Relaxed crystal structures

PrNiIn (P-62m), relaxed in r2SCAN:
{"group": "P-62m", "cell": {"a": 7.548, "c": 3.966}, "sites": [["Pr", "3f", 0.4161, 0, 0], ["Ni", "1a", 0, 0, 0], ["Ni", "2d", "1/3", "2/3", 0.5], ["In", "3g", 0.7557, 0, 0.5]]}

ZrNi4In (F-43m), relaxed in r2SCAN:
{"group": "F-43m", "cell": {"a": 6.859}, "sites": [["Zr", "4a", 0, 0, 0], ["In", "4c", 0.25, 0.25, 0.25], ["Ni", "16e", 0.6248, 0.6248, 0.6248]]}

Mg8Ni15RuIn8 (F-43m), relaxed in r2SCAN:
{"group": "F-43m", "cell": {"a": 12.265}, "sites": [["Ru", "4a", 0, 0, 0], ["Ni", "4b", 0.5, 0.5, 0.5], ["Ni", "4c", 0.25, 0.25, 0.25], ["Ni", "4d", 0.75, 0.75, 0.75], ["Ni", "24f", 0.2497, 0, 0], ["Ni", "24g", 0.0005, 0.25, 0.25], ["Mg", "16e", 0.126, 0.126, 0.126], ["Mg", "16e", 0.6248, 0.6248, 0.6248], ["In", "16e", 0.3748, 0.3748, 0.3748], ["In", "16e", 0.8734, 0.8734, 0.8734]]}

MgNiIrIn (F-43m), relaxed in PBEsol:
{"group": "F-43m", "cell": {"a": 6.22}, "sites": [["Mg", "4a", 0, 0, 0], ["In", "4b", 0.5, 0.5, 0.5], ["Ni", "4c", 0.25, 0.25, 0.25], ["Ir", "4d", 0.75, 0.75, 0.75]]}

MgRh2In (Fm-3m), relaxed in r2SCAN:
{"group": "Fm-3m", "cell": {"a": 6.292}, "sites": [["Mg", "4a", 0, 0, 0], ["In", "4b", 0.5, 0.5, 0.5], ["Rh", "8c", 0.25, 0.25, 0.25]]}

Mg4Ni4RuRh3In4 (P-43m), relaxed in r2SCAN:
{"group": "P-43m", "cell": {"a": 6.215}, "sites": [["Ru", "1a", 0, 0, 0], ["Rh", "3c", 0, 0.5, 0.5], ["Ni", "1b", 0.5, 0.5, 0.5], ["Ni", "3d", 0.5, 0, 0], ["Mg", "4e", 0.2504, 0.2504, 0.2504], ["In", "4e", 0.7508, 0.7508, 0.7508]]}

Mg8Ni7Ru2Rh7In8 (P-4m2), relaxed in r2SCAN:
{"group": "P-4m2", "cell": {"a": 8.761, "c": 6.292}, "sites": [["Ru", "1a", 0, 0, 0], ["Ru", "1d", 0, 0, 0.5], ["Rh", "1b", 0.5, 0.5, 0], ["Rh", "2g", 0, 0.5, -0.0002], ["Rh", "4i", 0.2531, 0.2531, 0.5], ["Ni", "1c", 0.5, 0.5, 0.5], ["Ni", "2g", 0, 0.5, 0.4999], ["Ni", "4h", 0.2517, 0.2517, 0], ["Mg", "4j", 0.2495, 0, 0.2505], ["Mg", "4k", 0.2497, 0.5, 0.2501], ["In", "4j", 0.2492, 0, 0.7512], ["In", "4k", 0.2504, 0.5, 0.7501]]}

Mg8Ni7RuRh8In8 (F-43m), relaxed in r2SCAN:
{"group": "F-43m", "cell": {"a": 12.45}, "sites": [["Ru", "4a", 0, 0, 0], ["Rh", "4b", 0.5, 0.5, 0.5], ["Rh", "4c", 0.25, 0.25, 0.25], ["Ni", "4d", 0.75, 0.75, 0.75], ["Ni", "24f", 0.2499, 0, 0], ["Rh", "24g", -0.0013, 0.25, 0.25], ["Mg", "16e", 0.1251, 0.1251, 0.1251], ["Mg", "16e", 0.6253, 0.6253, 0.6253], ["In", "16e", 0.3758, 0.3758, 0.3758], ["In", "16e", 0.8755, 0.8755, 0.8755]]}

Mg8Ni7RuRh8In8 (I-4m2), relaxed in r2SCAN:
{"group": "I-4m2", "cell": {"a": 8.844, "c": 12.319}, "sites": [["Ru", "2a", 0, 0, 0], ["Ni", "2b", 0, 0, 0.5], ["Ni", "4f", 0, 0.5, -0.0002], ["Ni", "8g", 0.2495, 0.2495, 0], ["Rh", "8h", 0.2505, 0.7505, 0.25], ["Rh", "2c", 0, 0.5, 0.25], ["Rh", "2d", 0, 0.5, 0.75], ["Rh", "4e", 0, 0, 0.253], ["Mg", "8i", 0.2498, 0, 0.1261], ["Mg", "8i", 0.2497, 0, 0.6252], ["In", "8i", 0.25, 0, 0.3804], ["In", "8i", 0.2513, 0, 0.8784]]}
